Relaxed structures from a DFT study of interstitial O at the 1/2⟨110⟩ 60° dislocation in Cu (Fm-3m)

They can include metastable forms and reference structures, such as a clean host or a free molecule. Learned potentials proposed many of the starting structures, and made any amorphous part.

The defect in the dipole's cell (Cu630O), relaxed in PBEsol with the first 417 atoms held:
631
Lattice="38.3183 0 -0.6299 1.134 24.7042 0.6525 0 0 7.559" pbc="T T T"
Cu 37.302 9.267 -0.253
Cu 34.447 11.239 -0.177
Cu 31.819 0.883 -0.057
Cu 28.772 2.868 -0.083
Cu 25.798 4.902 -0.086
Cu 21.376 4.965 -0.121
Cu 16.905 5.121 -0.135
Cu 22.924 6.986 -0.073
Cu 27.272 6.958 -0.053
Cu 31.613 7.018 -0.056
Cu 18.603 7.118 -0.092
Cu 35.933 7.139 -0.117
Cu 33.022 9.123 -0.106
Cu 36.321 1.027 0.007
Cu 33.232 2.956 -0.027
Cu 37.722 3.107 0.033
Cu 30.205 4.933 -0.049
Cu 34.618 5.036 -0.019
Cu 28.729 9.04 -0.048
Cu 20.152 9.137 -0.045
Cu 1.882 7.311 0.271
Cu 36.044 23.65 0.636
Cu 2.519 1.179 0.718
Cu 0.779 5.183 0.729
Cu 37.773 19.651 0.664
Cu 39.147 21.733 0.676
Cu 3.948 3.23 0.837
Cu 36.519 17.538 0.844
Cu 7.054 1.239 0.867
Cu 38.01 13.446 0.908
Cu 16.083 1.089 0.986
Cu 11.574 1.232 0.953
Cu 8.514 3.272 1.002
Cu 5.376 5.264 1.049
Cu 36.582 11.314 0.997
Cu 35.155 15.408 1.004
Cu 17.604 3.058 1.067
Cu 13.071 3.241 1.051
Cu 19.151 5.034 1.129
Cu 14.624 5.216 1.125
Cu 9.965 5.306 1.124
Cu 38.073 7.225 1.056
Cu 35.164 9.186 1.094
Cu 33.741 13.292 1.095
Cu 34.068 0.947 1.237
Cu 31.001 2.902 1.207
Cu 23.59 4.921 1.154
Cu 28.002 4.907 1.194
Cu 32.408 4.977 1.225
Cu 20.756 7.04 1.176
Cu 25.098 6.959 1.198
Cu 29.444 6.98 1.209
Cu 33.777 7.071 1.185
Cu 16.478 7.215 1.163
Cu 8.213 7.37 1.197
Cu 12.332 7.409 1.169
Cu 30.876 9.075 1.191
Cu 18.027 9.23 1.212
Cu 13.807 9.441 1.219
Cu 9.595 9.493 1.25
Cu 32.311 11.181 1.15
Cu 35.471 3.026 1.258
Cu 36.843 5.107 1.274
Cu 5.38 9.435 1.33
Cu 6.79 11.538 1.327
Cu 15.279 11.455 1.26
Cu 11.032 11.574 1.276
Cu 8.23 13.638 1.325
Cu 12.496 13.624 1.302
Cu 9.696 15.72 1.333
Cu 13.987 15.659 1.337
Cu 6.839 17.767 1.347
Cu 3.883 19.775 1.335
Cu 2.234 23.81 1.326
Cu 4.005 7.338 1.35
Cu 2.533 11.462 1.442
Cu 3.964 13.57 1.393
Cu 1.111 15.571 1.445
Cu 5.401 15.675 1.358
Cu 2.503 17.683 1.365
Cu 11.186 17.778 1.36
Cu 8.288 19.837 1.367
Cu 12.703 19.811 1.406
Cu 5.296 21.849 1.355
Cu 9.753 21.882 1.421
Cu 6.732 23.905 1.412
Cu 1.119 9.351 1.524
Cu 14.21 21.822 1.469
Cu 15.713 23.815 1.548
Cu 11.227 23.913 1.505
Cu 0.26 1.11 1.93
Cu 35.528 19.575 1.856
Cu 36.899 21.653 1.904
Cu 38.3 23.733 1.927
Cu 1.669 3.186 1.986
Cu 38.663 17.619 2.031
Cu 4.785 1.219 2.052
Cu 9.318 1.248 2.18
Cu 13.827 1.177 2.232
Cu 6.231 3.251 2.2
Cu 3.078 5.236 2.17
Cu 38.716 11.397 2.162
Cu 37.29 15.494 2.156
Cu 15.343 3.156 2.32
Cu 10.794 3.279 2.294
Cu 37.302 9.267 2.267
Cu 34.447 11.239 2.343
Cu 35.876 13.363 2.262
Cu 28.772 2.868 2.437
Cu 25.798 4.902 2.434
Cu 21.376 4.965 2.399
Cu 16.905 5.121 2.384
Cu 7.662 5.286 2.365
Cu 12.299 5.29 2.387
Cu 22.924 6.986 2.447
Cu 18.603 7.118 2.427
Cu 35.933 7.139 2.403
Cu 14.389 7.326 2.424
Cu 10.282 7.41 2.438
Cu 33.022 9.123 2.414
Cu 31.819 0.883 2.463
Cu 36.321 1.027 2.526
Cu 33.232 2.956 2.492
Cu 30.205 4.933 2.47
Cu 34.618 5.036 2.501
Cu 27.272 6.958 2.466
Cu 31.613 7.018 2.463
Cu 6.117 7.343 2.503
Cu 28.729 9.04 2.472
Cu 20.152 9.137 2.475
Cu 15.915 9.339 2.473
Cu 7.49 9.461 2.54
Cu 11.7 9.499 2.49
Cu 17.398 11.351 2.517
Cu 13.156 11.537 2.525
Cu 37.722 3.107 2.552
Cu 4.665 11.505 2.634
Cu 8.911 11.566 2.556
Cu 6.098 13.609 2.611
Cu 10.362 13.648 2.569
Cu 14.627 13.561 2.56
Cu 7.548 15.706 2.6
Cu 11.843 15.705 2.593
Cu 4.669 17.732 2.61
Cu 13.359 17.744 2.632
Cu 9.011 17.784 2.611
Cu 1.675 19.72 2.579
Cu 6.086 19.815 2.609
Cu 10.493 19.836 2.647
Cu 3.066 21.799 2.589
Cu 7.524 21.876 2.647
Cu 4.482 23.87 2.623
Cu 3.256 9.406 2.669
Cu 1.828 13.517 2.715
Cu 3.254 15.63 2.651
Cu 14.919 19.76 2.68
Cu 11.98 21.866 2.709
Cu 8.982 23.918 2.724
Cu 1.882 7.311 2.79
Cu 13.468 23.881 2.791
Cu 2.519 1.179 3.238
Cu 0.779 5.183 3.249
Cu 37.773 19.651 3.183
Cu 39.147 21.733 3.195
Cu 36.044 23.65 3.156
Cu 7.054 1.239 3.387
Cu 3.948 3.23 3.357
Cu 38.01 13.446 3.427
Cu 36.519 17.538 3.364
Cu 16.083 1.089 3.505
Cu 11.574 1.232 3.472
Cu 8.514 3.272 3.521
Cu 36.582 11.314 3.517
Cu 35.155 15.408 3.524
Cu 17.604 3.058 3.587
Cu 13.071 3.241 3.571
Cu 19.151 5.034 3.649
Cu 14.624 5.216 3.644
Cu 5.376 5.264 3.569
Cu 9.965 5.306 3.644
Cu 38.073 7.225 3.576
Cu 35.164 9.186 3.614
Cu 33.741 13.292 3.615
Cu 31.001 2.902 3.727
Cu 23.59 4.921 3.674
Cu 28.002 4.907 3.713
Cu 32.408 4.977 3.744
Cu 20.756 7.04 3.696
Cu 25.098 6.959 3.718
Cu 29.444 6.98 3.729
Cu 33.777 7.071 3.705
Cu 16.478 7.215 3.683
Cu 8.213 7.37 3.717
Cu 12.332 7.409 3.689
Cu 30.876 9.075 3.711
Cu 18.027 9.23 3.732
Cu 13.807 9.441 3.739
Cu 32.311 11.181 3.669
Cu 34.068 0.947 3.757
Cu 35.471 3.026 3.777
Cu 36.843 5.107 3.793
Cu 5.38 9.435 3.849
Cu 9.595 9.493 3.769
Cu 6.79 11.538 3.847
Cu 15.279 11.455 3.779
Cu 11.032 11.574 3.796
Cu 8.23 13.638 3.844
Cu 12.496 13.624 3.822
Cu 2.234 23.81 3.846
Cu 4.005 7.338 3.87
Cu 3.964 13.57 3.913
Cu 5.401 15.675 3.878
Cu 9.696 15.72 3.853
Cu 13.987 15.659 3.857
Cu 2.503 17.683 3.885
Cu 6.839 17.767 3.866
Cu 11.186 17.778 3.88
Cu 3.883 19.775 3.854
Cu 8.288 19.837 3.887
Cu 12.703 19.811 3.925
Cu 5.296 21.849 3.875
Cu 9.753 21.882 3.941
Cu 6.732 23.905 3.932
Cu 1.119 9.351 4.043
Cu 2.533 11.462 3.961
Cu 1.111 15.571 3.965
Cu 14.21 21.822 3.989
Cu 11.227 23.913 4.024
Cu 15.713 23.815 4.068
Cu 0.26 1.11 4.449
Cu 35.528 19.575 4.376
Cu 36.899 21.653 4.424
Cu 38.3 23.733 4.447
Cu 1.669 3.186 4.505
Cu 38.663 17.619 4.55
Cu 4.785 1.219 4.571
Cu 9.318 1.248 4.7
Cu 6.231 3.251 4.719
Cu 3.078 5.236 4.69
Cu 38.716 11.397 4.681
Cu 37.29 15.494 4.676
Cu 13.827 1.177 4.751
Cu 15.343 3.156 4.84
Cu 10.794 3.279 4.814
Cu 37.302 9.267 4.786
Cu 35.876 13.363 4.781
Cu 21.376 4.965 4.919
Cu 16.905 5.121 4.904
Cu 7.662 5.286 4.885
Cu 12.299 5.29 4.907
Cu 18.603 7.118 4.947
Cu 35.933 7.139 4.922
Cu 14.389 7.326 4.943
Cu 33.022 9.123 4.934
Cu 34.447 11.239 4.862
Cu 31.819 0.883 4.982
Cu 36.321 1.027 5.046
Cu 28.772 2.868 4.956
Cu 33.232 2.956 5.012
Cu 25.798 4.902 4.953
Cu 30.205 4.933 4.99
Cu 34.618 5.036 5.02
Cu 22.924 6.986 4.966
Cu 27.272 6.958 4.986
Cu 31.613 7.018 4.983
Cu 6.117 7.343 5.022
Cu 10.282 7.41 4.958
Cu 28.729 9.04 4.992
Cu 20.152 9.137 4.994
Cu 15.915 9.339 4.992
Cu 11.7 9.499 5.01
Cu 17.398 11.351 5.037
Cu 13.156 11.537 5.045
Cu 37.722 3.107 5.072
Cu 7.49 9.461 5.06
Cu 8.911 11.566 5.076
Cu 6.098 13.609 5.131
Cu 10.362 13.648 5.089
Cu 14.627 13.561 5.08
Cu 7.548 15.706 5.12
Cu 11.843 15.705 5.113
Cu 4.669 17.732 5.129
Cu 9.011 17.784 5.13
Cu 1.675 19.72 5.099
Cu 6.086 19.815 5.129
Cu 3.066 21.799 5.109
Cu 4.482 23.87 5.142
Cu 3.256 9.406 5.188
Cu 4.665 11.505 5.153
Cu 1.828 13.517 5.234
Cu 3.254 15.63 5.17
Cu 13.359 17.744 5.151
Cu 10.493 19.836 5.167
Cu 14.919 19.76 5.199
Cu 7.524 21.876 5.167
Cu 11.98 21.866 5.229
Cu 8.982 23.918 5.244
Cu 1.882 7.311 5.31
Cu 13.468 23.881 5.311
Cu 37.773 19.651 5.703
Cu 39.147 21.733 5.715
Cu 36.044 23.65 5.675
Cu 2.519 1.179 5.758
Cu 0.779 5.183 5.768
Cu 7.054 1.239 5.907
Cu 3.948 3.23 5.877
Cu 38.01 13.446 5.947
Cu 36.519 17.538 5.883
Cu 16.083 1.089 6.025
Cu 11.574 1.232 5.992
Cu 8.514 3.272 6.041
Cu 36.582 11.314 6.036
Cu 35.155 15.408 6.043
Cu 17.604 3.058 6.107
Cu 13.071 3.241 6.09
Cu 5.376 5.264 6.088
Cu 38.073 7.225 6.096
Cu 35.164 9.186 6.133
Cu 33.741 13.292 6.134
Cu 31.001 2.902 6.247
Cu 23.59 4.921 6.194
Cu 28.002 4.907 6.233
Cu 19.151 5.034 6.168
Cu 14.624 5.216 6.164
Cu 9.965 5.306 6.164
Cu 20.756 7.04 6.215
Cu 25.098 6.959 6.237
Cu 29.444 6.98 6.249
Cu 33.777 7.071 6.224
Cu 16.478 7.215 6.202
Cu 8.213 7.37 6.236
Cu 12.332 7.409 6.209
Cu 30.876 9.075 6.231
Cu 32.311 11.181 6.189
Cu 34.068 0.947 6.277
Cu 35.471 3.026 6.297
Cu 32.408 4.977 6.264
Cu 36.843 5.107 6.313
Cu 18.027 9.23 6.251
Cu 13.807 9.441 6.258
Cu 9.595 9.493 6.289
Cu 15.279 11.455 6.299
Cu 11.032 11.574 6.316
Cu 12.496 13.624 6.342
Cu 4.005 7.338 6.389
Cu 5.38 9.435 6.369
Cu 6.79 11.538 6.367
Cu 3.964 13.57 6.433
Cu 8.23 13.638 6.364
Cu 5.401 15.675 6.397
Cu 9.696 15.72 6.373
Cu 13.987 15.659 6.377
Cu 2.503 17.683 6.404
Cu 6.839 17.767 6.386
Cu 11.186 17.778 6.4
Cu 3.883 19.775 6.374
Cu 8.288 19.837 6.406
Cu 12.703 19.811 6.445
Cu 5.296 21.849 6.395
Cu 2.234 23.81 6.365
Cu 2.533 11.462 6.481
Cu 1.111 15.571 6.484
Cu 14.21 21.822 6.509
Cu 9.753 21.882 6.461
Cu 6.732 23.905 6.452
Cu 11.227 23.913 6.544
Cu 1.119 9.351 6.563
Cu 15.713 23.815 6.588
Cu 35.528 19.575 6.895
Cu 36.899 21.653 6.944
Cu 0.26 1.11 6.969
Cu 1.669 3.186 7.025
Cu 38.3 23.733 6.966
Cu 4.785 1.219 7.091
Cu 38.663 17.619 7.07
Cu 9.318 1.248 7.22
Cu 6.231 3.251 7.239
Cu 3.078 5.236 7.209
Cu 38.716 11.397 7.201
Cu 37.29 15.494 7.196
Cu 13.827 1.177 7.271
Cu 10.794 3.279 7.334
Cu 35.876 13.363 7.301
Cu 15.343 3.156 7.359
Cu 7.662 5.286 7.405
Cu 12.299 5.29 7.426
Cu 6.117 7.343 7.542
Cu 14.389 7.326 7.463
Cu 10.282 7.41 7.478
Cu 15.915 9.339 7.512
Cu 11.7 9.499 7.53
Cu 7.49 9.461 7.58
Cu 17.398 11.351 7.556
Cu 13.156 11.537 7.565
Cu 8.911 11.566 7.595
Cu 10.362 13.648 7.61
Cu 14.627 13.561 7.599
Cu 7.548 15.706 7.64
Cu 11.843 15.705 7.633
Cu 4.669 17.732 7.649
Cu 1.675 19.72 7.619
Cu 6.086 19.815 7.648
Cu 3.066 21.799 7.628
Cu 3.256 9.406 7.708
Cu 4.665 11.505 7.673
Cu 6.098 13.609 7.651
Cu 3.254 15.63 7.69
Cu 13.359 17.744 7.671
Cu 9.011 17.784 7.651
Cu 10.493 19.836 7.686
Cu 14.919 19.76 7.72
Cu 7.524 21.876 7.688
Cu 11.98 21.866 7.75
Cu 4.482 23.87 7.662
Cu 1.828 13.517 7.754
Cu 8.982 23.918 7.763
Cu 13.468 23.881 7.83
Cu 18.335 1 -0.264
Cu 22.832 0.847 -0.226
Cu 19.852 2.975 -0.184
Cu 27.32 0.827 -0.148
Cu 24.318 2.867 -0.144
Cu 30.177 11.138 -0.064
Cu 31.61 13.24 -0.093
Cu 24.434 9.021 -0.037
Cu 25.914 11.075 -0.016
Cu 21.643 11.152 -0.005
Cu 23.114 13.162 0.029
Cu 27.364 13.168 -0.005
Cu 28.784 15.284 0.001
Cu 30.174 17.393 0.022
Cu 24.577 15.174 0.071
Cu 20.342 15.376 0.083
Cu 26.007 17.283 0.128
Cu 21.847 17.401 0.141
Cu 28.751 19.475 0.231
Cu 23.78 19.485 0.274
Cu 25.514 21.453 0.28
Cu 22.462 23.564 0.33
Cu 33.259 19.516 0.449
Cu 30.125 21.514 0.403
Cu 26.991 23.495 0.4
Cu 31.54 23.541 0.535
Cu 34.647 21.576 0.592
Cu 20.585 0.918 1.011
Cu 25.074 0.819 1.067
Cu 22.089 2.906 1.092
Cu 26.544 2.856 1.145
Cu 29.569 0.843 1.162
Cu 26.584 9.014 1.222
Cu 22.288 9.064 1.22
Cu 28.046 11.105 1.227
Cu 29.483 13.209 1.218
Cu 30.896 15.308 1.206
Cu 32.277 17.399 1.155
Cu 23.779 11.094 1.254
Cu 19.518 11.247 1.255
Cu 25.247 13.135 1.279
Cu 20.99 13.263 1.292
Cu 16.751 13.469 1.3
Cu 26.682 15.247 1.299
Cu 22.458 15.274 1.329
Cu 18.238 15.486 1.345
Cu 28.066 17.386 1.34
Cu 23.92 17.283 1.392
Cu 19.772 17.505 1.397
Cu 15.516 17.681 1.382
Cu 17.128 19.688 1.432
Cu 26.399 19.441 1.455
Cu 21.597 19.521 1.451
Cu 23.203 21.508 1.522
Cu 18.681 21.67 1.493
Cu 30.975 19.484 1.551
Cu 27.809 21.473 1.584
Cu 24.725 23.497 1.619
Cu 20.209 23.645 1.572
Cu 29.256 23.505 1.72
Cu 32.379 21.523 1.763
Cu 33.791 23.58 1.855
Cu 34.397 17.444 2.236
Cu 22.832 0.85 2.294
Cu 18.336 0.999 2.256
Cu 19.85 2.977 2.336
Cu 27.319 0.82 2.371
Cu 24.318 2.867 2.375
Cu 31.609 13.242 2.427
Cu 33.022 15.34 2.376
Cu 24.435 9.022 2.483
Cu 25.917 11.075 2.504
Cu 30.177 11.139 2.455
Cu 21.644 11.16 2.514
Cu 23.116 13.183 2.546
Cu 27.365 13.18 2.513
Cu 28.787 15.286 2.522
Cu 30.163 17.396 2.542
Cu 18.872 13.366 2.557
Cu 24.575 15.212 2.578
Cu 20.351 15.38 2.599
Cu 16.117 15.581 2.602
Cu 25.979 17.337 2.628
Cu 21.862 17.4 2.65
Cu 17.656 17.601 2.651
Cu 24.012 19.429 2.697
Cu 28.69 19.461 2.728
Cu 19.359 19.607 2.697
Cu 16.442 21.754 2.744
Cu 25.507 21.446 2.794
Cu 20.928 21.588 2.761
Cu 22.463 23.562 2.845
Cu 17.96 23.731 2.822
Cu 30.091 21.493 2.921
Cu 26.986 23.483 2.92
Cu 33.262 19.514 2.966
Cu 34.649 21.575 3.11
Cu 31.524 23.53 3.054
Cu 20.585 0.918 3.529
Cu 25.072 0.819 3.586
Cu 22.09 2.907 3.613
Cu 29.567 0.841 3.681
Cu 26.543 2.856 3.664
Cu 26.584 9.014 3.742
Cu 22.288 9.065 3.738
Cu 28.046 11.105 3.744
Cu 29.484 13.207 3.738
Cu 30.898 15.305 3.725
Cu 32.279 17.394 3.669
Cu 23.778 11.096 3.769
Cu 19.518 11.247 3.775
Cu 25.246 13.139 3.79
Cu 20.99 13.262 3.814
Cu 16.751 13.469 3.819
Cu 26.682 15.242 3.815
Cu 22.456 15.273 3.851
Cu 18.237 15.486 3.861
Cu 23.919 17.285 3.888
Cu 28.068 17.382 3.863
Cu 19.772 17.504 3.909
Cu 15.516 17.681 3.903
Cu 26.39 19.431 3.938
Cu 21.607 19.521 3.946
Cu 17.129 19.688 3.949
Cu 23.202 21.512 4.018
Cu 18.681 21.67 4.014
Cu 30.989 19.482 4.06
Cu 27.801 21.463 4.116
Cu 24.724 23.496 4.134
Cu 20.209 23.644 4.094
Cu 29.251 23.501 4.242
Cu 32.388 21.523 4.277
Cu 33.794 23.581 4.372
Cu 22.833 0.848 4.814
Cu 18.336 0.999 4.777
Cu 34.395 17.445 4.756
Cu 27.316 0.824 4.889
Cu 24.318 2.868 4.895
Cu 19.851 2.974 4.856
Cu 31.61 13.24 4.947
Cu 33.023 15.34 4.897
Cu 24.434 9.022 5.001
Cu 25.915 11.077 5.022
Cu 30.177 11.137 4.976
Cu 21.642 11.152 5.033
Cu 27.365 13.167 5.032
Cu 28.785 15.281 5.041
Cu 23.112 13.164 5.063
Cu 18.867 13.362 5.076
Cu 24.576 15.178 5.084
Cu 20.341 15.374 5.117
Cu 16.118 15.581 5.121
Cu 26.006 17.279 5.113
Cu 30.179 17.387 5.056
Cu 23.794 19.465 5.136
Cu 21.843 17.398 5.158
Cu 17.659 17.599 5.169
Cu 28.769 19.466 5.225
Cu 19.351 19.603 5.212
Cu 25.505 21.448 5.309
Cu 20.932 21.581 5.278
Cu 16.441 21.754 5.264
Cu 17.958 23.732 5.342
Cu 30.132 21.512 5.435
Cu 26.982 23.492 5.438
Cu 22.462 23.566 5.365
Cu 33.263 19.515 5.488
Cu 34.649 21.576 5.63
Cu 31.542 23.54 5.571
Cu 20.586 0.916 6.05
Cu 25.071 0.821 6.106
Cu 22.09 2.905 6.132
Cu 29.578 0.854 6.201
Cu 26.543 2.858 6.184
Cu 30.897 15.305 6.246
Cu 32.281 17.396 6.192
Cu 26.583 9.015 6.261
Cu 22.288 9.061 6.258
Cu 23.777 11.09 6.29
Cu 28.045 11.102 6.266
Cu 19.516 11.243 6.295
Cu 25.244 13.131 6.314
Cu 20.983 13.25 6.333
Cu 29.483 13.206 6.258
Cu 16.751 13.469 6.339
Cu 26.68 15.227 6.336
Cu 22.435 15.231 6.37
Cu 18.237 15.485 6.383
Cu 23.849 17.122 6.406
Cu 28.087 17.371 6.375
Cu 19.772 17.503 6.433
Cu 15.518 17.681 6.422
O 24.977 18.684 6.498
Cu 21.572 19.516 6.476
Cu 26.685 19.525 6.47
Cu 17.128 19.688 6.47
Cu 23.193 21.516 6.546
Cu 18.682 21.668 6.533
Cu 30.989 19.484 6.588
Cu 27.886 21.538 6.633
Cu 20.21 23.641 6.613
Cu 24.724 23.491 6.654
Cu 32.389 21.526 6.8
Cu 29.285 23.534 6.761
Cu 33.796 23.582 6.893
Cu 34.395 17.446 7.277
Cu 33.022 15.341 7.417
Cu 18.867 13.363 7.598
Cu 16.118 15.581 7.641
Cu 17.658 17.599 7.69
Cu 19.348 19.602 7.737
Cu 20.933 21.58 7.8
Cu 16.441 21.754 7.783
Cu 17.958 23.732 7.861
